Relaxed structures from a DFT study of atomic H adsorbed on α-quartz SiO2(0001) with 9.7 geminal silanols per nm²

They can include metastable forms and reference structures, such as a clean host or a free molecule. Learned potentials proposed many of the starting structures, and made any amorphous part.

A slab (H29O84Si35, net moment 1 μB), relaxed in r2SCAN+rVV10 with the first 56 atoms held:
148
Lattice="12.8783 0 0 -6.4392 11.153 0 0 0 26" pbc="T T F"
O 4.898 0.035 5
H 0.004 0.703 5.009
O 0.299 1.628 5
H 8.283 2.296 5.009
O 8.578 3.221 5
H 3.683 3.89 5.009
O 3.978 4.815 5
H -0.916 5.483 5.009
O -0.621 6.408 5
H 7.363 7.076 5.009
O 7.658 8.001 5
H 2.764 8.669 5.009
O 3.058 9.595 5
H -1.836 10.263 5.009
H 6.634 0.006 5.192
H 2.035 1.599 5.192
H 10.314 3.192 5.192
H 5.714 4.786 5.192
H 1.115 6.379 5.192
H -3.485 7.972 5.192
H 4.794 9.565 5.192
O 7.541 0.274 5.441
O 2.942 1.867 5.441
O -1.658 3.46 5.441
O 6.621 5.053 5.441
O 2.022 6.647 5.441
O -2.578 8.24 5.441
O 5.701 9.833 5.441
Si 4.106 0.968 6.098
Si -0.493 2.562 6.098
Si 7.786 4.155 6.098
Si 3.187 5.748 6.098
Si -1.413 7.341 6.098
Si 6.866 8.935 6.098
Si 2.267 10.528 6.098
O 9.677 0.513 6.697
O 5.077 2.107 6.697
O 0.478 3.7 6.697
O 8.757 5.293 6.697
O 4.157 6.887 6.697
O -0.442 8.48 6.697
O -5.042 10.073 6.697
O -0.869 1.538 7.291
O 7.41 3.131 7.291
O 2.81 4.724 7.291
O -1.789 6.317 7.291
O 6.49 7.911 7.291
O 1.891 9.504 7.291
O -2.709 11.097 7.291
Si 10.744 0.739 7.89
Si 6.144 2.333 7.89
Si 1.545 3.926 7.89
Si -3.054 5.519 7.89
Si 5.224 7.113 7.89
Si 0.625 8.706 7.89
Si -3.974 10.299 7.89
O 6.619 0.913 8.484
O 2.017 2.506 8.485
O 10.297 4.099 8.485
O 5.696 5.693 8.485
O 1.097 7.286 8.485
O -3.502 8.879 8.485
O 4.777 10.472 8.485
O 10.066 1.574 9.095
O 5.466 3.167 9.096
O 0.867 4.761 9.095
O 9.146 6.354 9.095
O 4.545 7.947 9.095
O -0.053 9.541 9.095
O -4.652 11.134 9.096
Si 1.748 1.475 9.699
Si 10.027 3.068 9.699
Si 5.427 4.662 9.699
Si 0.828 6.255 9.7
Si -3.772 7.848 9.699
Si 4.507 9.441 9.699
Si -0.091 11.036 9.698
O 4.896 0.093 10.372
O 0.296 1.682 10.376
O 8.575 3.276 10.376
O 3.976 4.869 10.376
O -0.623 6.463 10.377
O 7.655 8.055 10.376
O 3.055 9.649 10.376
O 7.49 0.12 10.818
O 2.891 1.714 10.817
O -1.708 3.305 10.818
O 6.571 4.899 10.817
O 1.971 6.492 10.818
O -2.628 8.086 10.818
O 5.65 9.678 10.818
Si 4.189 1.032 11.483
Si -0.41 2.625 11.485
Si 7.868 4.218 11.485
Si 3.269 5.811 11.485
Si -1.331 7.406 11.486
Si 6.948 8.997 11.485
Si 2.349 10.592 11.485
O 9.858 0.534 11.988
O 5.257 2.126 11.991
O 0.661 3.719 11.988
O 8.938 5.313 11.988
O 4.339 6.906 11.988
O -0.262 8.501 11.99
O -4.861 10.092 11.988
O 3.739 0.198 12.792
O -0.86 1.798 12.799
O 7.418 3.39 12.798
O 2.82 4.984 12.799
O -1.781 6.578 12.799
O 6.499 8.169 12.799
O 1.899 9.765 12.799
Si 10.769 0.89 13.283
Si 6.169 2.484 13.284
Si 1.571 4.077 13.283
Si -3.03 5.67 13.283
Si 5.249 7.263 13.283
Si 0.65 8.857 13.284
Si -3.95 10.449 13.282
O 6.913 1.234 13.994
O 2.312 2.827 13.994
O -2.288 4.42 13.993
O 5.99 6.013 13.994
O 1.392 7.606 13.992
O -3.212 9.2 13.996
O 5.071 10.793 13.992
H 6.501 0.369 14.19
H 1.904 1.958 14.183
H 10.181 3.552 14.183
H 5.581 5.146 14.184
H 0.983 6.739 14.182
H -3.621 8.332 14.186
H 4.662 9.925 14.182
H 0.61 0 14.281
O 1.564 0.197 14.288
H 8.891 1.591 14.286
O 9.845 1.787 14.291
H 4.293 3.184 14.29
O 5.247 3.384 14.292
H -0.307 4.778 14.284
O 0.646 4.974 14.291
H 7.97 6.37 14.285
O 8.923 6.566 14.291
H 3.371 7.965 14.283
O 4.324 8.161 14.29
H -1.226 9.56 14.29
O -0.272 9.753 14.295
H 4.273 0.779 15.571

A slab (H29O84Si35, net moment 1 μB), relaxed in r2SCAN+rVV10 with the first 56 atoms held:
148
Lattice="12.8783 0 0 -6.4392 11.153 0 0 0 26" pbc="T T F"
O 4.898 0.035 5
H 0.004 0.703 5.009
O 0.299 1.628 5
H 8.283 2.296 5.009
O 8.578 3.221 5
H 3.683 3.89 5.009
O 3.978 4.815 5
H -0.916 5.483 5.009
O -0.621 6.408 5
H 7.363 7.076 5.009
O 7.658 8.001 5
H 2.764 8.669 5.009
O 3.058 9.595 5
H -1.836 10.263 5.009
H 6.634 0.006 5.192
H 2.035 1.599 5.192
H 10.314 3.192 5.192
H 5.714 4.786 5.192
H 1.115 6.379 5.192
H -3.485 7.972 5.192
H 4.794 9.565 5.192
O 7.541 0.274 5.441
O 2.942 1.867 5.441
O -1.658 3.46 5.441
O 6.621 5.053 5.441
O 2.022 6.647 5.441
O -2.578 8.24 5.441
O 5.701 9.833 5.441
Si 4.106 0.968 6.098
Si -0.493 2.562 6.098
Si 7.786 4.155 6.098
Si 3.187 5.748 6.098
Si -1.413 7.341 6.098
Si 6.866 8.935 6.098
Si 2.267 10.528 6.098
O 9.677 0.513 6.697
O 5.077 2.107 6.697
O 0.478 3.7 6.697
O 8.757 5.293 6.697
O 4.157 6.887 6.697
O -0.442 8.48 6.697
O -5.042 10.073 6.697
O -0.869 1.538 7.291
O 7.41 3.131 7.291
O 2.81 4.724 7.291
O -1.789 6.317 7.291
O 6.49 7.911 7.291
O 1.891 9.504 7.291
O -2.709 11.097 7.291
Si 10.744 0.739 7.89
Si 6.144 2.333 7.89
Si 1.545 3.926 7.89
Si -3.054 5.519 7.89
Si 5.224 7.113 7.89
Si 0.625 8.706 7.89
Si -3.974 10.299 7.89
O 6.616 0.913 8.484
O 2.017 2.506 8.485
O 10.297 4.099 8.485
O 5.697 5.693 8.485
O 1.099 7.286 8.484
O -3.502 8.879 8.484
O 4.778 10.473 8.486
O 10.066 1.574 9.095
O 5.466 3.168 9.096
O 0.867 4.762 9.096
O 9.147 6.354 9.096
O 4.546 7.948 9.096
O -0.052 9.541 9.096
O -4.652 11.134 9.096
Si 1.748 1.476 9.7
Si 10.027 3.068 9.7
Si 5.427 4.662 9.7
Si 0.83 6.256 9.699
Si -3.771 7.849 9.699
Si 4.508 9.442 9.7
Si -0.092 11.036 9.7
O 4.896 0.091 10.378
O 0.297 1.685 10.378
O 8.575 3.277 10.377
O 3.976 4.871 10.377
O -0.622 6.466 10.376
O 7.657 8.058 10.378
O 3.057 9.651 10.379
O 7.491 0.122 10.817
O 2.891 1.713 10.818
O -1.709 3.307 10.818
O 6.57 4.9 10.818
O 1.972 6.495 10.818
O -2.626 8.089 10.816
O 5.651 9.679 10.818
Si 4.189 1.033 11.486
Si -0.41 2.628 11.486
Si 7.868 4.22 11.486
Si 3.27 5.814 11.486
Si -1.33 7.408 11.484
Si 6.95 9 11.486
Si 2.349 10.595 11.486
O 9.858 0.538 11.989
O 5.257 2.13 11.99
O 0.658 3.725 11.991
O 8.936 5.315 11.99
O 4.34 6.909 11.989
O -0.262 8.502 11.993
O -4.86 10.097 11.989
O 3.738 0.207 12.8
O -0.862 1.803 12.801
O 7.416 3.394 12.8
O 2.818 4.989 12.8
O -1.784 6.578 12.794
O 6.499 8.175 12.8
O 1.896 9.772 12.801
Si 10.765 0.899 13.285
Si 6.164 2.492 13.285
Si 1.566 4.086 13.286
Si -3.035 5.677 13.286
Si 5.247 7.272 13.285
Si 0.647 8.866 13.287
Si -3.953 10.458 13.285
O 6.901 1.244 14.004
O 2.303 2.838 14.004
O -2.297 4.431 14.006
O 5.983 6.025 14.005
O 1.389 7.62 14.004
O -3.217 9.21 14.005
O 5.063 10.805 14.003
H 6.493 0.375 14.189
H 1.896 1.967 14.187
H 10.174 3.561 14.19
H 5.576 5.154 14.188
H 0.979 6.751 14.192
H -3.624 8.34 14.189
H 4.656 9.934 14.186
H 0.607 0.012 14.283
O 1.561 0.209 14.286
H 8.885 1.604 14.283
O 9.838 1.801 14.287
H 4.285 3.199 14.283
O 5.239 3.396 14.286
H -0.311 4.796 14.288
O 0.643 4.99 14.289
H 7.963 6.384 14.282
O 8.917 6.581 14.286
H 3.367 7.979 14.282
O 4.321 8.176 14.286
H -1.232 9.568 14.289
O -0.279 9.769 14.289
H -1.234 7.161 15.555

A slab (H29O84Si35, net moment 1 μB), relaxed in r2SCAN+rVV10 with the first 56 atoms held:
148
Lattice="12.8783 0 0 -6.4392 11.153 0 0 0 26" pbc="T T F"
O 4.9 0.04 5
H 0 0.7 5.01
O 0.3 1.63 5
H 8.28 2.3 5.01
O 8.58 3.22 5
H 3.68 3.89 5.01
O 3.98 4.82 5
H -0.92 5.48 5.01
O -0.62 6.41 5
H 7.36 7.08 5.01
O 7.66 8 5
H 2.76 8.67 5.01
O 3.06 9.6 5
H -1.84 10.26 5.01
H 6.63 0.01 5.19
H 2.04 1.6 5.19
H 10.31 3.19 5.19
H 5.71 4.79 5.19
H 1.12 6.38 5.19
H -3.48 7.97 5.19
H 4.79 9.56 5.19
O 7.54 0.27 5.44
O 2.94 1.87 5.44
O -1.66 3.46 5.44
O 6.62 5.05 5.44
O 2.02 6.65 5.44
O -2.58 8.24 5.44
O 5.7 9.83 5.44
Si 4.11 0.97 6.1
Si -0.49 2.56 6.1
Si 7.79 4.16 6.1
Si 3.19 5.75 6.1
Si -1.41 7.34 6.1
Si 6.87 8.94 6.1
Si 2.27 10.53 6.1
O 9.68 0.51 6.7
O 5.08 2.11 6.7
O 0.48 3.7 6.7
O 8.76 5.29 6.7
O 4.16 6.89 6.7
O -0.44 8.48 6.7
O -5.04 10.07 6.7
O -0.87 1.54 7.29
O 7.41 3.13 7.29
O 2.81 4.72 7.29
O -1.79 6.32 7.29
O 6.49 7.91 7.29
O 1.89 9.5 7.29
O -2.71 11.1 7.29
Si 10.74 0.74 7.89
Si 6.14 2.33 7.89
Si 1.54 3.93 7.89
Si -3.05 5.52 7.89
Si 5.22 7.11 7.89
Si 0.62 8.71 7.89
Si -3.97 10.3 7.89
O 6.614 0.911 8.485
O 2.013 2.51 8.489
O 10.302 4.102 8.488
O 5.691 5.689 8.485
O 1.093 7.291 8.489
O -3.494 8.882 8.485
O 4.775 10.474 8.487
O 10.062 1.577 9.094
O 5.464 3.165 9.098
O 0.863 4.766 9.094
O 9.149 6.356 9.094
O 4.545 7.947 9.096
O -0.058 9.543 9.097
O -4.649 11.136 9.094
Si 1.747 1.476 9.7
Si 10.028 3.07 9.7
Si 5.425 4.659 9.7
Si 0.826 6.259 9.702
Si -3.768 7.85 9.698
Si 4.507 9.441 9.7
Si -0.093 11.036 9.703
O 4.895 0.091 10.381
O 0.296 1.679 10.38
O 8.576 3.281 10.377
O 3.973 4.866 10.378
O -0.626 6.464 10.381
O 7.657 8.061 10.371
O 3.056 9.649 10.379
O 7.491 0.12 10.819
O 2.89 1.714 10.819
O -1.708 3.303 10.82
O 6.569 4.899 10.818
O 1.97 6.492 10.819
O -2.629 8.087 10.821
O 5.651 9.68 10.817
Si 4.187 1.034 11.488
Si -0.411 2.623 11.488
Si 7.867 4.222 11.486
Si 3.267 5.81 11.486
Si -1.332 7.407 11.489
Si 6.949 8.999 11.482
Si 2.35 10.592 11.487
O 9.859 0.534 11.991
O 5.257 2.129 11.992
O 0.659 3.718 11.99
O 8.934 5.319 11.992
O 4.337 6.904 11.99
O -0.262 8.502 11.992
O -4.862 10.093 11.993
O 3.736 0.207 12.802
O -0.861 1.798 12.803
O 7.418 3.393 12.799
O 2.817 4.984 12.801
O -1.783 6.58 12.803
O 6.498 8.164 12.791
O 1.898 9.766 12.801
Si 10.768 0.891 13.287
Si 6.169 2.486 13.285
Si 1.567 4.077 13.285
Si -3.033 5.673 13.286
Si 5.249 7.263 13.283
Si 0.649 8.859 13.286
Si -3.951 10.451 13.287
O 6.91 1.236 13.995
O 2.308 2.828 13.999
O -2.292 4.421 13.995
O 5.989 6.015 13.998
O 1.389 7.609 13.996
O -3.206 9.203 13.996
O 5.069 10.794 13.999
H 6.501 0.369 14.186
H 1.899 1.96 14.188
H 10.177 3.554 14.185
H 5.58 5.147 14.189
H 0.98 6.741 14.185
H -3.618 8.337 14.192
H 4.661 9.925 14.186
O 1.565 0.197 14.295
H 8.889 1.592 14.287
O 9.843 1.788 14.294
H 4.292 3.187 14.289
O 5.245 3.383 14.295
H -0.311 4.779 14.286
O 0.642 4.976 14.292
H 7.969 6.377 14.293
O 8.924 6.57 14.298
H 3.37 7.967 14.282
O 4.324 8.163 14.289
H -1.228 9.561 14.289
O -0.275 9.757 14.294
H -5.828 11.149 14.294
H 7.033 8.743 15.553
